Relaxed crystal structures

K2MgCl4 (I4/mmm), relaxed in r2SCAN+rVV10:
{"group": "I4/mmm", "cell": {"a": 4.896, "c": 15.502}, "sites": [["K", "4e", 0, 0, 0.3583], ["Mg", "2a", 0, 0, 0], ["Cl", "4c", 0, 0.5, 0], ["Cl", "4e", 0, 0, 0.1612]]}

K2MgBr4 (I4/mmm), relaxed in r2SCAN+rVV10:
{"group": "I4/mmm", "cell": {"a": 5.224, "c": 16.291}, "sites": [["K", "4e", 0, 0, 0.36], ["Mg", "2a", 0, 0, 0], ["Br", "4c", 0, 0.5, 0], ["Br", "4e", 0, 0, 0.1635]]}

Rb2CaBr4 (I4/mmm), relaxed in r2SCAN+rVV10:
{"group": "I4/mmm", "cell": {"a": 5.573, "c": 17.163}, "sites": [["Rb", "4e", 0, 0, 0.3605], ["Ca", "2a", 0, 0, 0], ["Br", "4c", 0, 0.5, 0], ["Br", "4e", 0, 0, 0.1663]]}
